Relaxed crystal structures

KMg2Si2 (I4/mmm), relaxed in PBE:
{"group": "I4/mmm", "cell": {"a": 4.654, "c": 10.911}, "sites": [["K", "2a", 0, 0, 0], ["Mg", "4d", 0, 0.5, 0.25], ["Si", "4e", 0, 0, 0.3912]]}

SrBe2Si2 (I4/mmm), relaxed in PBE:
{"group": "I4/mmm", "cell": {"a": 4.09, "c": 9.705}, "sites": [["Sr", "2a", 0, 0, 0], ["Be", "4d", 0, 0.5, 0.25], ["Si", "4e", 0, 0, 0.3728]]}

MgOs2Si2 (I4/mmm), relaxed in PBE:
{"group": "I4/mmm", "cell": {"a": 4.165, "c": 9.312}, "sites": [["Mg", "2a", 0, 0, 0], ["Os", "4d", 0, 0.5, 0.25], ["Si", "4e", 0, 0, 0.3743]]}

KZn2Si2 (I4/mmm), relaxed in PBE:
{"group": "I4/mmm", "cell": {"a": 4.355, "c": 10.414}, "sites": [["K", "2a", 0, 0, 0], ["Zn", "4d", 0, 0.5, 0.25], ["Si", "4e", 0, 0, 0.3842]]}

Li2SrSi2 (I4/mmm), relaxed in PBE:
{"group": "I4/mmm", "cell": {"a": 4.355, "c": 11.182}, "sites": [["Sr", "2a", 0, 0, 0], ["Li", "4d", 0, 0.5, 0.25], ["Si", "4e", 0, 0, 0.3972]]}
